Relaxed surfaces of CuZn2GaSe4 (I-42m)

Miller indices refer to the conventional cell with roughly a = 5.6 Å, c = 11.2 Å. A slab's termination, or an adsorbate's site, needn't be the most stable one. Unless it was free, the lattice is the bulk crystal's, which may come from another functional.

A (102) slab (6 Cu, 6 Ga, 24 Se and 12 Zn atoms), relaxed in r2SCAN+rVV10:
48
Lattice="5.6135 0 0 0 15.8243 0 0 0 24.077" pbc="T T F"
Se 1.423 0.007 6.8
Se 1.352 11.873 6.808
Se 1.415 3.908 7.002
Se 1.321 7.895 6.981
Cu 2.397 9.926 7.568
Zn 2.472 13.783 7.551
Ga 2.459 1.889 7.653
Zn 2.498 5.974 7.678
Zn 0.166 11.822 8.875
Cu 0.224 15.798 8.891
Zn 0.033 3.956 9.036
Ga 0.092 7.985 9.016
Se 4.25 9.902 9.035
Se 4.316 1.894 9.119
Se 4.338 13.871 9.072
Se 4.316 5.962 9.185
Se 1.476 3.942 11.04
Se 1.464 7.883 11.03
Se 1.445 11.886 11.02
Ga 2.92 13.796 11.038
Se 1.506 15.787 10.955
Cu 2.855 5.922 11.098
Zn 2.869 9.891 11.054
Zn 2.901 1.961 11.157
Zn 0.094 15.802 12.92
Ga 0.114 3.966 13.038
Zn 0.062 7.872 13.023
Se 4.271 9.879 13.047
Cu 0.048 11.84 12.979
Se 4.282 13.82 13.037
Se 4.312 1.976 13.122
Se 4.252 5.876 13.057
Se 1.509 11.8 14.892
Se 1.509 0.044 14.958
Se 1.531 3.892 15.005
Se 1.444 7.861 15.042
Zn 2.84 13.806 15.041
Ga 2.899 9.778 15.061
Cu 3.03 1.965 15.186
Zn 2.973 5.941 15.202
Ga 5.266 0.049 16.424
Zn 5.305 11.789 16.399
Zn 5.279 3.979 16.526
Cu 5.204 7.837 16.509
Se 4.128 9.867 17.096
Se 4.222 13.855 17.075
Se 4.23 1.931 17.277
Se 4.159 5.89 17.269
